Relaxed point defects in Ga2S2Sb (P3)

Each is one defect in a periodic cell, named by the atoms that it adds and removes. Nearby atoms may have rearranged, and its site needn't be the most stable one. Unless it was free, the lattice is the bulk crystal's, which may come from another functional.

S in place of one Ga atom (Ga71S73Sb36, charge -1), loosely relaxed in r2SCAN+rVV10:
180
Lattice="10.7065 6.1814 0 0 12.3628 0 0 0 34.8512" pbc="T T T"
Ga 1.807 3.089 1.29
Ga 0.007 6.19 1.291
Ga 3.575 6.176 1.288
Ga 7.14 6.193 1.286
Ga 1.784 9.252 1.281
Ga 5.379 9.271 1.286
Ga 8.922 9.254 1.285
Ga 0.007 12.363 1.282
Ga 3.572 12.376 1.284
Ga 7.146 12.364 1.284
Ga 5.352 15.438 1.288
Ga 8.946 15.452 1.285
S 3.59 8.244 2.35
S 1.79 11.316 2.342
S 8.926 11.318 2.349
S 0.018 2.061 2.356
S 5.359 5.138 2.354
S 1.787 5.155 2.367
S 8.924 5.158 2.352
S 0.008 8.24 2.391
S 7.146 8.238 2.39
S 5.353 11.341 2.353
S 3.576 14.42 2.392
S 7.159 14.426 2.353
Sb 5.964 10.147 5.934
Sb 2.351 8.078 5.972
Sb 2.307 12.302 5.958
Sb 9.539 12.286 6.01
Sb 5.905 14.295 5.975
Sb 9.475 16.387 5.998
Sb 2.395 3.989 6.141
Sb 5.965 6.075 6.054
Sb 9.556 8.136 6.077
Sb 1.188 10.188 7.545
Sb 4.723 12.196 7.538
Sb 4.723 8.172 7.594
Sb 8.306 10.235 7.603
Sb 8.274 14.335 7.609
Sb 1.207 1.922 7.723
Sb 4.836 3.987 7.682
Sb 1.167 6.096 7.677
Sb 8.349 6.072 7.658
S 5.717 13.29 10.646
S 3.551 4.281 10.936
S 7.177 4.2 11.111
S 7.213 10.278 11.141
S 0.049 4.144 11.166
S 1.842 7.324 11.158
S 5.446 7.276 11.159
S 9.064 7.27 11.216
S 0.011 10.381 11.152
S 3.566 10.406 11.167
S 9.058 13.436 11.164
S 2.019 1.207 11.583
Ga 5.432 11.539 12.038
Ga 7.083 14.403 12.015
Ga 5.259 5.125 12.09
Ga 1.91 5.187 12.137
Ga 8.932 5.19 12.243
Ga 0.073 8.314 12.236
Ga 3.648 8.318 12.195
Ga 7.213 8.277 12.244
Ga 8.958 11.369 12.194
Ga 1.778 11.347 12.308
Ga 0.027 2.189 12.392
S 3.6 13.894 12.899
Ga 5.319 5.15 14.543
Ga 5.362 11.415 14.499
Ga 7.078 14.46 14.487
Ga 1.755 5.203 14.589
Ga 3.577 8.284 14.626
Ga 8.903 11.358 14.628
Ga 8.909 5.179 14.68
Ga 7.115 8.267 14.668
Ga 1.736 11.339 14.74
Ga 10.695 14.467 14.658
Ga 10.648 8.308 14.816
Ga 3.373 2.016 15.086
S 7.091 4.124 15.664
S 5.327 7.198 15.706
S 1.786 7.255 15.721
S 3.612 10.362 15.689
S 7.102 10.351 15.7
S 5.358 13.425 15.734
S 8.859 13.443 15.656
S 3.522 4.183 15.755
S 8.859 7.228 15.811
S 10.694 10.402 15.792
S 10.657 16.484 15.812
S 1.595 0.969 16.004
S 3.548 2.058 19.013
S 5.33 5.141 19.008
S 1.763 5.158 19.018
S 8.9 5.155 19.017
S 3.558 8.237 19.01
S 7.115 8.24 19.004
S 10.69 8.242 19.031
S 1.763 11.317 19.022
S 5.332 11.337 19.017
S 8.896 11.324 19.01
S 7.127 14.418 19.011
S 10.685 14.418 19.003
Ga 3.542 4.119 20.087
Ga 7.116 4.115 20.081
Ga 1.765 7.223 20.084
Ga 5.34 7.2 20.083
Ga 8.895 7.218 20.09
Ga 3.555 10.293 20.086
Ga 7.111 10.295 20.087
Ga 10.683 10.309 20.088
Ga 1.77 13.379 20.09
Ga 5.339 13.399 20.087
Ga 8.909 13.382 20.085
Ga 10.678 16.471 20.087
Ga 3.538 4.112 22.526
Ga 7.117 4.114 22.515
Ga 1.767 7.227 22.523
Ga 5.347 7.193 22.521
Ga 8.899 7.223 22.526
Ga 3.552 10.292 22.52
Ga 7.106 10.292 22.526
Ga 10.684 10.303 22.521
Ga 1.779 13.374 22.527
Ga 5.336 13.407 22.525
Ga 8.917 13.375 22.524
Ga 10.674 16.471 22.526
S 3.55 2.057 23.627
S 5.329 5.131 23.607
S 1.758 5.164 23.602
S 8.894 5.16 23.603
S 3.569 8.233 23.606
S 7.115 8.238 23.628
S 10.704 8.238 23.6
S 1.759 11.309 23.606
S 5.326 11.344 23.604
S 8.894 11.314 23.612
S 7.138 14.418 23.604
S 10.687 14.417 23.628
Sb 2.382 4.114 27.29
Sb 5.95 6.181 27.292
Sb 2.372 8.234 27.289
Sb 9.511 8.238 27.296
Sb 5.95 10.297 27.297
Sb 2.383 12.361 27.292
Sb 9.515 12.36 27.298
Sb 5.944 14.415 27.297
Sb 9.516 16.477 27.292
Sb 1.195 2.062 28.915
Sb 4.758 4.119 28.913
Sb 1.194 6.185 28.914
Sb 8.333 6.187 28.917
Sb 4.76 8.244 28.914
Sb 1.188 10.301 28.913
Sb 8.326 10.298 28.923
Sb 4.761 12.367 28.922
Sb 8.334 14.428 28.922
S 0.001 2.061 32.62
S 1.795 5.14 32.619
S 5.366 5.155 32.623
S 0.007 8.237 32.582
S 3.571 8.239 32.623
S 7.146 8.239 32.582
S 1.799 11.335 32.623
S 5.364 11.323 32.62
S 8.938 11.337 32.626
S 3.575 14.423 32.583
S 7.137 14.425 32.622
S 8.932 17.504 32.62
Ga 1.801 3.079 33.698
Ga 0.017 6.192 33.699
Ga 3.576 6.177 33.702
Ga 7.15 6.192 33.696
Ga 1.779 9.262 33.694
Ga 5.373 9.261 33.696
Ga 8.917 9.264 33.696
Ga 0.008 12.361 33.698
Ga 3.582 12.375 33.695
Ga 7.145 12.362 33.7
Ga 5.346 15.448 33.697
Ga 8.941 15.442 33.696

S in place of one Ga atom (Ga71S73Sb36, charge -3), loosely relaxed in r2SCAN+rVV10:
180
Lattice="10.7065 6.1814 0 0 12.3628 0 0 0 34.8512" pbc="T T T"
S 3.562 12.612 0.438
Ga -0.001 6.143 1.271
Ga 3.589 6.146 1.299
Ga 7.14 6.152 1.258
Ga 8.956 9.204 1.3
Ga 8.924 15.411 1.298
Ga 2.008 2.929 1.398
Ga 1.778 9.377 1.39
Ga 5.382 9.388 1.37
Ga 0.2 12.205 1.399
Ga 7.022 12.216 1.358
Ga 5.166 15.267 1.374
S 0.069 1.992 2.301
S 1.776 5.147 2.312
S 5.388 5.116 2.303
S 3.599 8.223 2.314
S 8.955 11.264 2.338
S 7.126 14.352 2.285
S 8.897 17.485 2.317
S 7.169 8.185 2.355
S 10.685 14.346 2.355
S 5.437 11.254 2.613
S 1.624 11.139 2.749
S 3.591 2.316 2.868
Sb 2.341 4.213 5.826
Sb 5.926 6.255 5.823
Sb 5.966 10.304 5.806
Sb 2.355 12.487 5.795
Sb 5.963 14.483 5.779
Sb 9.543 16.529 5.819
Sb 2.348 8.32 5.859
Sb 9.516 8.303 5.859
Sb 9.513 12.451 5.877
Sb 4.756 4.164 7.402
Sb 8.312 6.215 7.431
Sb 1.206 10.42 7.45
Sb 4.764 12.404 7.378
Sb 1.192 2.158 7.48
Sb 1.178 6.257 7.503
Sb 4.733 8.29 7.469
Sb 8.329 10.366 7.47
Sb 8.298 14.522 7.473
S 0.03 4.118 11.108
S 3.582 4.115 11.124
S 1.824 7.222 11.133
S 5.389 7.193 11.132
S 8.958 7.222 11.125
S 0.012 10.294 11.129
S 3.597 10.297 11.108
S 7.15 10.295 11.133
S 1.819 13.372 11.131
S 5.39 13.401 11.116
S 8.96 13.372 11.126
S 7.168 16.481 11.108
Ga 0.038 2.064 12.196
Ga 5.38 5.131 12.197
Ga 1.805 5.155 12.197
Ga 0.028 8.235 12.207
Ga 3.61 8.245 12.202
Ga 7.167 8.234 12.208
Ga 1.811 11.311 12.199
Ga 5.369 11.34 12.194
Ga 8.951 11.313 12.198
Ga 3.6 14.417 12.198
Ga 7.177 14.422 12.19
Ga 8.942 17.52 12.197
Ga 0.031 2.063 14.635
Ga 5.376 5.138 14.636
Ga 1.805 5.153 14.636
Ga 0.025 8.238 14.641
Ga 3.604 8.246 14.639
Ga 7.164 8.236 14.642
Ga 1.808 11.317 14.637
Ga 5.37 11.339 14.633
Ga 8.946 11.319 14.636
Ga 3.595 14.42 14.635
Ga 7.169 14.424 14.632
Ga 8.943 17.519 14.635
S 0.026 4.118 15.732
S 3.587 4.117 15.725
S 1.816 7.213 15.724
S 5.381 7.2 15.724
S 8.954 7.213 15.727
S 0.018 10.3 15.726
S 3.596 10.302 15.734
S 7.154 10.301 15.721
S 1.812 13.383 15.718
S 5.383 13.397 15.723
S 8.947 13.383 15.722
S 7.164 16.481 15.727
S 3.554 2.081 19.046
S 7.123 8.263 19.043
S 10.692 14.442 19.044
S 1.767 5.176 19.054
S 5.331 5.171 19.056
S 8.902 5.177 19.052
S 3.556 8.262 19.052
S 10.695 8.265 19.053
S 1.762 11.353 19.054
S 5.336 11.359 19.051
S 8.9 11.352 19.057
S 7.127 14.445 19.052
Ga 1.775 1.051 20.138
Ga 3.547 4.137 20.139
Ga 7.12 4.143 20.135
Ga 1.771 7.238 20.139
Ga 5.345 7.233 20.137
Ga 8.909 7.24 20.136
Ga 3.553 10.326 20.131
Ga 7.115 10.317 20.138
Ga 10.691 10.326 20.137
Ga 5.341 13.421 20.137
Ga 8.913 13.414 20.139
Ga 10.683 16.498 20.134
Ga 1.775 1.051 22.575
Ga 3.543 4.137 22.577
Ga 7.12 4.143 22.57
Ga 1.77 7.241 22.577
Ga 5.346 7.234 22.574
Ga 8.907 7.243 22.573
Ga 3.552 10.325 22.566
Ga 7.112 10.317 22.575
Ga 10.691 10.326 22.572
Ga 5.339 13.423 22.575
Ga 8.912 13.414 22.576
Ga 10.68 16.498 22.571
S 5.329 5.166 23.648
S 8.899 5.184 23.647
S 3.563 8.267 23.649
S 1.759 11.344 23.643
S 8.897 11.346 23.648
S 5.329 11.364 23.649
S 3.552 2.081 23.667
S 1.762 5.182 23.655
S 7.121 8.263 23.668
S 10.699 8.265 23.652
S 7.131 14.447 23.653
S 10.689 14.445 23.667
Sb 5.889 6.183 27.441
Sb 2.335 8.186 27.398
Sb 9.444 8.229 27.434
Sb 5.879 10.291 27.423
Sb 2.284 12.369 27.378
Sb 5.87 14.425 27.438
Sb 9.402 16.453 27.384
Sb 2.311 4.114 27.475
Sb 9.453 12.349 27.46
Sb 8.272 6.157 29.046
Sb 1.103 10.266 28.963
Sb 4.652 12.356 29.016
Sb 1.115 2.035 29.067
Sb 4.703 4.123 29.077
Sb 1.123 6.189 29.087
Sb 4.692 8.243 29.057
Sb 8.248 10.28 29.066
Sb 8.252 14.417 29.066
S 3.589 2.172 32.289
S 1.725 11.237 32.405
S 5.48 11.215 32.392
S 5.379 5.116 32.646
S 0.027 8.212 32.627
S 7.161 8.215 32.607
S 8.95 11.292 32.633
S 0.064 1.992 32.741
S 1.813 5.086 32.659
S 3.578 8.235 32.696
S 7.107 14.362 32.717
S 8.974 17.471 32.658
Ga 3.606 12.364 33.17
Ga 0.024 6.145 33.704
Ga 3.59 6.146 33.727
Ga 7.169 6.156 33.693
Ga 8.946 9.227 33.723
Ga 5.388 9.299 33.746
Ga 7.097 12.259 33.749
Ga 8.938 15.406 33.723
Ga 1.933 2.983 33.77
Ga 1.794 9.312 33.762
Ga 0.124 12.26 33.788
Ga 5.252 15.365 33.751

S in place of one Sb atom (Ga72S73Sb35, charge +1), loosely relaxed in r2SCAN+rVV10:
180
Lattice="10.7065 6.1814 0 0 12.3628 0 0 0 34.8512" pbc="T T T"
Ga 5.34 9.304 1.135
Ga 8.89 9.28 1.148
Ga 3.546 12.389 1.143
Ga 7.102 12.378 1.138
Ga 1.771 3.094 1.156
Ga 5.318 3.101 1.151
Ga 3.548 6.205 1.151
Ga 7.106 6.207 1.151
Ga 10.68 6.208 1.153
Ga 1.748 9.28 1.152
Ga 10.677 12.393 1.153
Ga 8.917 15.462 1.157
S 3.548 2.07 2.248
S 1.757 5.171 2.207
S 5.326 5.159 2.221
S 8.893 5.173 2.213
S 3.56 8.271 2.207
S 7.108 8.262 2.234
S 10.686 8.264 2.227
S 1.761 11.345 2.208
S 8.889 11.343 2.207
S 5.324 11.357 2.222
S 7.121 14.438 2.207
S 10.688 14.437 2.26
Sb 2.387 4.104 5.904
Sb 5.952 6.19 5.911
Sb 2.368 8.235 5.907
Sb 9.507 8.23 5.922
Sb 5.963 10.29 5.912
Sb 2.378 12.37 5.917
Sb 9.517 12.376 5.914
Sb 5.934 14.412 5.917
Sb 9.527 16.473 5.911
Sb 1.187 2.073 7.529
Sb 4.767 4.133 7.519
Sb 1.198 6.174 7.516
Sb 8.331 6.172 7.525
Sb 4.753 8.252 7.521
Sb 1.203 10.307 7.524
Sb 8.342 10.316 7.526
Sb 4.765 12.351 7.526
Sb 8.32 14.435 7.527
S 0.009 4.115 11.215
S 3.56 4.114 11.241
S 1.805 7.219 11.236
S 5.372 7.191 11.238
S 8.942 7.22 11.238
S 3.578 10.297 11.216
S 7.129 10.295 11.241
S 1.804 13.372 11.239
S 5.374 13.401 11.237
S 8.941 13.371 11.238
S 7.147 16.479 11.215
S 10.698 16.475 11.241
Ga 0.026 2.061 12.311
Ga 5.361 5.129 12.311
Ga 1.779 5.155 12.311
Ga 8.917 5.155 12.312
Ga 0.012 8.231 12.317
Ga 3.595 8.243 12.31
Ga 7.149 8.233 12.318
Ga 1.792 11.309 12.311
Ga 5.348 11.336 12.311
Ga 8.929 11.31 12.311
Ga 3.581 14.414 12.317
Ga 7.164 14.425 12.31
Ga 0.029 2.059 14.752
Ga 5.363 5.127 14.752
Ga 1.782 5.155 14.753
Ga 8.921 5.154 14.753
Ga 0.015 8.23 14.757
Ga 3.597 8.241 14.752
Ga 7.152 8.231 14.758
Ga 1.793 11.309 14.752
Ga 5.352 11.336 14.753
Ga 8.931 11.309 14.752
Ga 3.584 14.413 14.757
Ga 7.167 14.422 14.752
S 0.01 4.114 15.847
S 3.568 4.115 15.832
S 1.806 7.214 15.836
S 5.369 7.194 15.834
S 8.944 7.213 15.836
S 0 10.295 15.832
S 3.58 10.296 15.846
S 7.138 10.297 15.833
S 1.801 13.375 15.835
S 5.376 13.395 15.836
S 8.939 13.375 15.835
S 7.148 16.477 15.846
S 3.557 2.099 19.103
S 1.769 5.193 19.108
S 5.339 5.188 19.116
S 8.909 5.192 19.123
S 3.557 8.278 19.122
S 7.126 8.281 19.098
S 10.691 8.277 19.121
S 1.763 11.368 19.108
S 5.336 11.373 19.116
S 8.903 11.375 19.118
S 7.125 14.46 19.116
S 10.69 14.464 19.114
Ga 1.777 1.066 20.176
Ga 3.549 4.157 20.18
Ga 7.123 4.158 20.184
Ga 1.766 7.251 20.187
Ga 5.351 7.252 20.182
Ga 8.899 7.254 20.191
Ga 3.547 10.345 20.18
Ga 7.119 10.335 20.18
Ga 10.692 10.344 20.178
Ga 5.337 13.435 20.185
Ga 8.909 13.434 20.192
Ga 10.691 16.52 20.193
Ga 1.78 1.065 22.611
Ga 3.546 4.153 22.615
Ga 7.124 4.159 22.618
Ga 1.766 7.249 22.621
Ga 5.352 7.249 22.617
Ga 8.901 7.253 22.63
Ga 3.551 10.342 22.615
Ga 7.117 10.332 22.615
Ga 10.695 10.343 22.611
Ga 5.333 13.435 22.622
Ga 8.914 13.43 22.63
Ga 10.686 16.515 22.63
S 0.001 2.1 23.692
S 3.553 2.098 23.721
S 1.765 5.196 23.709
S 5.328 5.18 23.697
S 8.901 5.198 23.717
S 3.568 8.281 23.692
S 7.121 8.283 23.739
S 1.76 11.367 23.712
S 5.334 11.376 23.702
S 8.898 11.357 23.698
S 7.129 14.466 23.714
S 10.695 14.458 23.731
Sb 2.459 4.002 27.289
Sb 6.052 6.012 27.302
Sb 2.46 8.071 27.27
Sb 9.588 8.055 27.267
Sb 5.998 10.235 27.316
Sb 2.607 12.204 27.298
Sb 9.657 12.212 27.283
Sb 5.992 14.148 27.308
Sb 9.588 16.344 27.315
S 4.853 12.192 28.616
Sb 1.29 1.906 28.887
Sb 4.846 3.916 28.911
Sb 8.419 6.043 28.946
Sb 4.83 8.125 28.909
Sb 1.33 10.155 28.903
Sb 8.439 10.171 28.908
Sb 8.404 14.233 28.919
Sb 1.303 6.061 28.957
S 3.55 2.075 32.442
S 7.119 8.255 32.446
S 5.33 11.347 32.441
S 10.689 14.435 32.441
S 1.767 5.148 32.51
S 5.334 5.177 32.477
S 8.903 5.15 32.504
S 3.534 8.262 32.482
S 10.675 8.259 32.472
S 1.762 11.357 32.49
S 8.907 11.357 32.482
S 7.108 14.446 32.488
Ga 5.338 9.297 33.544
Ga 1.771 3.077 33.567
Ga 5.317 3.108 33.562
Ga 3.55 6.203 33.57
Ga 7.113 6.208 33.565
Ga 10.681 6.205 33.571
Ga 1.747 9.286 33.564
Ga 8.89 9.286 33.56
Ga 3.558 12.389 33.552
Ga 7.102 12.375 33.553
Ga 10.686 12.392 33.567
Ga 8.914 15.446 33.569

S in place of one Sb atom (Ga72S73Sb35, charge -1), relaxed in r2SCAN+rVV10:
180
Lattice="10.7065 6.1814 0 0 12.3628 0 0 0 34.8512" pbc="T T T"
Ga 0.025 0.02 1.3
Ga 1.821 3.115 1.274
Ga 0.025 6.203 1.296
Ga 3.582 6.205 1.294
Ga 7.157 6.217 1.291
Ga 1.804 9.293 1.303
Ga 5.384 9.287 1.284
Ga 8.918 9.27 1.283
Ga 3.581 12.397 1.289
Ga 7.154 12.391 1.272
Ga 5.373 15.461 1.288
Ga 8.956 15.477 1.289
S 0.035 2.096 2.331
S 5.37 5.161 2.344
S 8.93 11.338 2.33
S 5.367 11.365 2.34
S 3.589 2.085 2.379
S 1.804 5.169 2.377
S 8.937 5.179 2.361
S 0.023 8.258 2.382
S 3.599 8.266 2.365
S 7.147 8.26 2.389
S 1.808 11.353 2.386
S 7.174 14.445 2.354
Sb 9.514 7.898 5.599
Sb 6.026 10.184 5.82
Sb 9.647 12.198 5.851
Sb 5.841 14.34 5.897
Sb 9.468 16.266 5.924
Sb 5.951 6.127 5.961
Sb 2.4 8.3 6.075
Sb 1.88 12.777 6.094
Sb 2.458 3.969 6.308
Sb 8.556 9.989 7.301
Sb 4.68 12.182 7.348
Sb 8.391 6.077 7.443
Sb 8.255 14.16 7.447
Sb 4.854 8.246 7.572
Sb 1.051 10.416 7.577
Sb 4.934 4.043 7.688
Sb 1.137 6.205 7.66
S 1.908 2.138 7.888
S 7.129 4.116 11.142
S 3.552 10.294 11.125
S 7.118 10.297 11.125
S 10.701 10.296 11.126
S 5.346 13.402 11.113
S 3.536 4.12 11.159
S 1.786 7.227 11.184
S 5.348 7.189 11.171
S 8.917 7.216 11.155
S 1.766 13.36 11.152
S 8.92 13.374 11.163
S 10.673 16.471 11.18
Ga 0 2.062 12.22
Ga 5.339 5.126 12.229
Ga 1.758 5.151 12.232
Ga 8.894 5.157 12.236
Ga 7.13 8.246 12.221
Ga 3.577 8.254 12.237
Ga 1.772 11.309 12.23
Ga 5.333 11.341 12.188
Ga 8.911 11.305 12.212
Ga 3.552 14.405 12.202
Ga 7.123 14.416 12.214
Ga 10.687 14.413 12.248
Ga 3.55 2.05 14.64
Ga 5.331 11.338 14.633
Ga 5.338 5.127 14.665
Ga 1.759 5.154 14.669
Ga 8.896 5.156 14.673
Ga 3.574 8.247 14.675
Ga 7.122 8.241 14.657
Ga 10.702 8.244 14.657
Ga 1.771 11.31 14.667
Ga 8.906 11.311 14.651
Ga 7.132 14.417 14.651
Ga 10.691 14.415 14.682
S 3.545 4.107 15.743
S 8.912 7.221 15.749
S 7.11 10.304 15.738
S 1.774 13.38 15.741
S 5.34 13.393 15.732
S 8.905 13.372 15.747
S 1.783 7.215 15.758
S 5.351 7.194 15.75
S 3.567 10.307 15.759
S 10.689 10.297 15.76
S 7.124 16.47 15.76
S 10.684 16.482 15.758
S 3.557 2.062 19.022
S 5.333 5.145 19.034
S 1.769 5.163 19.036
S 8.906 5.163 19.037
S 3.567 8.243 19.036
S 7.125 8.244 19.022
S 10.705 8.242 19.035
S 1.766 11.326 19.034
S 5.339 11.345 19.037
S 8.902 11.326 19.034
S 7.136 14.423 19.035
S 10.694 14.425 19.022
Ga 3.544 4.116 20.11
Ga 7.124 4.123 20.106
Ga 1.773 7.228 20.109
Ga 5.352 7.205 20.108
Ga 8.911 7.228 20.109
Ga 3.557 10.306 20.106
Ga 7.113 10.298 20.11
Ga 10.693 10.305 20.106
Ga 1.783 13.386 20.108
Ga 5.343 13.41 20.11
Ga 8.921 13.386 20.108
Ga 10.682 16.48 20.11
Ga 7.128 4.122 22.546
Ga 1.778 7.23 22.55
Ga 5.359 7.202 22.549
Ga 8.915 7.23 22.55
Ga 3.56 10.304 22.546
Ga 10.698 10.304 22.546
Ga 1.791 13.384 22.549
Ga 8.929 13.384 22.549
Ga 3.546 4.115 22.551
Ga 7.115 10.296 22.551
Ga 5.347 13.411 22.551
Ga 10.684 16.478 22.55
S 0.01 2.062 23.626
S 5.335 5.138 23.629
S 1.768 5.168 23.627
S 8.905 5.168 23.626
S 3.579 8.243 23.626
S 1.767 11.319 23.628
S 5.337 11.349 23.627
S 8.905 11.319 23.628
S 7.148 14.424 23.627
S 3.56 2.061 23.651
S 7.129 8.242 23.651
S 10.698 14.425 23.651
Sb 2.384 4.116 27.318
Sb 5.952 6.183 27.323
Sb 2.378 8.242 27.313
Sb 9.519 8.237 27.321
Sb 5.952 10.3 27.319
Sb 2.377 12.363 27.321
Sb 9.516 12.365 27.315
Sb 5.947 14.42 27.324
Sb 9.518 16.483 27.317
Sb 1.199 2.065 28.941
Sb 4.76 4.121 28.938
Sb 1.191 6.186 28.933
Sb 8.33 6.186 28.941
Sb 4.763 8.245 28.938
Sb 1.189 10.299 28.937
Sb 8.331 10.302 28.94
Sb 4.758 12.365 28.94
Sb 8.336 14.427 28.94
S 0.011 2.082 32.632
S 3.591 2.082 32.584
S 1.808 5.17 32.61
S 5.374 5.181 32.629
S 8.95 5.169 32.626
S 0.026 8.264 32.604
S 3.574 8.268 32.622
S 7.148 8.261 32.583
S 1.807 11.361 32.617
S 5.373 11.352 32.616
S 8.949 11.361 32.625
S 7.153 14.454 32.613
Ga 0.026 0.022 33.715
Ga 1.817 3.113 33.692
Ga 5.365 3.108 33.699
Ga 0.029 6.208 33.706
Ga 3.582 6.209 33.708
Ga 7.161 6.214 33.703
Ga 1.798 9.302 33.712
Ga 5.375 9.291 33.697
Ga 8.918 9.288 33.698
Ga 3.588 12.396 33.7
Ga 7.156 12.393 33.695
Ga 8.951 15.471 33.702
